Relaxed surfaces of Zn2GeSe4 (I-42m)

Miller indices refer to the conventional cell with roughly a = 5.7 Å, c = 10.6 Å. A slab's termination, or an adsorbate's site, needn't be the most stable one. Unless it was free, the lattice is the bulk crystal's, which may come from another functional.

A (001) slab with CO added as an adsorbate (1 C, 4 Ge, 1 O, 16 Se and 8 Zn atoms), relaxed in r2SCAN with the first 15 atoms held:
30
Lattice="8.0613 0 0 0 8.0613 0 0 0 24.5059" pbc="T T F"
Ge 1.112 0.04 6.308
Se 8.009 2.045 6.939
Se 3.985 2.858 6.916
Se 3.986 5.282 6.911
Se 8.007 6.096 6.936
Zn 5.948 2.146 8.312
Zn 2.012 2.238 8.327
Zn 2.015 5.904 8.323
Zn 5.946 5.994 8.309
Se 2.056 0.038 9.58
Se 5.924 0.038 9.607
Se 5.961 4.072 9.832
Se 2.027 4.072 9.91
Ge 3.986 0.029 10.985
Ge 7.996 4.08 10.985
Se 8.006 2.001 12.077
Se 8.004 6.134 12.111
Se 3.978 1.956 12.391
Se 3.979 6.151 12.371
Zn 1.818 2.007 13.632
Zn 6.136 2.003 13.634
Zn 1.853 6.126 13.636
Zn 6.102 6.131 13.644
Se 1.162 0.034 15.042
Se 6.8 0.036 15.049
Se 1.914 4.066 14.999
Se 6.032 4.065 14.999
Ge 3.971 3.48 16.229
C 3.995 5.473 16.779
O 4.014 6.543 17.148

A (001) slab with CO added as an adsorbate (1 C, 4 Ge, 1 O, 16 Se and 8 Zn atoms), relaxed in r2SCAN with the first 15 atoms held:
30
Lattice="8.0613 0 0 0 8.0613 0 0 0 24.5059" pbc="T T F"
Ge 1.112 0.04 6.308
Se 8.009 2.045 6.939
Se 3.985 2.858 6.916
Se 3.986 5.282 6.911
Se 8.007 6.096 6.936
Zn 5.948 2.146 8.312
Zn 2.012 2.238 8.327
Zn 2.015 5.904 8.323
Zn 5.946 5.994 8.309
Se 2.056 0.038 9.58
Se 5.924 0.038 9.607
Se 5.961 4.072 9.832
Se 2.027 4.072 9.91
Ge 3.986 0.029 10.985
Ge 7.996 4.08 10.985
Se 8.006 1.989 12.067
Se 8.006 6.11 12.146
Se 3.978 6.143 12.346
Se 3.978 1.959 12.39
Zn 1.784 2.003 13.646
Zn 6.17 2 13.649
Zn 1.883 6.13 13.656
Zn 6.071 6.131 13.659
Se 1.974 4.07 15.035
Se 5.978 4.07 15.036
Se 1.159 0.027 15.053
Se 6.798 0.027 15.057
Ge 3.976 2.898 15.666
C 3.979 6.943 16.483
O 3.979 6.662 17.575

A (001) slab (4 Ge, 16 Se and 8 Zn atoms), relaxed in r2SCAN with the first 15 atoms held:
28
Lattice="8.0613 0 0 0 8.0613 0 0 0 24.5059" pbc="T T F"
Ge 1.112 0.04 6.308
Se 8.009 2.045 6.939
Se 3.985 2.858 6.916
Se 3.986 5.282 6.911
Se 8.007 6.096 6.936
Zn 5.948 2.146 8.312
Zn 2.012 2.238 8.327
Zn 2.015 5.904 8.323
Zn 5.946 5.994 8.309
Se 2.056 0.038 9.58
Se 5.924 0.038 9.607
Se 5.961 4.072 9.832
Se 2.027 4.072 9.91
Ge 3.986 0.029 10.985
Ge 7.996 4.08 10.985
Se 8.004 1.989 12.061
Se 8.004 6.117 12.136
Se 3.976 1.963 12.387
Se 3.976 6.154 12.364
Zn 1.778 2.008 13.644
Zn 6.171 2.007 13.646
Zn 1.867 6.133 13.657
Zn 6.083 6.135 13.659
Se 1.969 4.072 15.03
Se 5.982 4.072 15.031
Se 1.158 0.033 15.053
Se 6.794 0.033 15.056
Ge 3.975 2.909 15.658
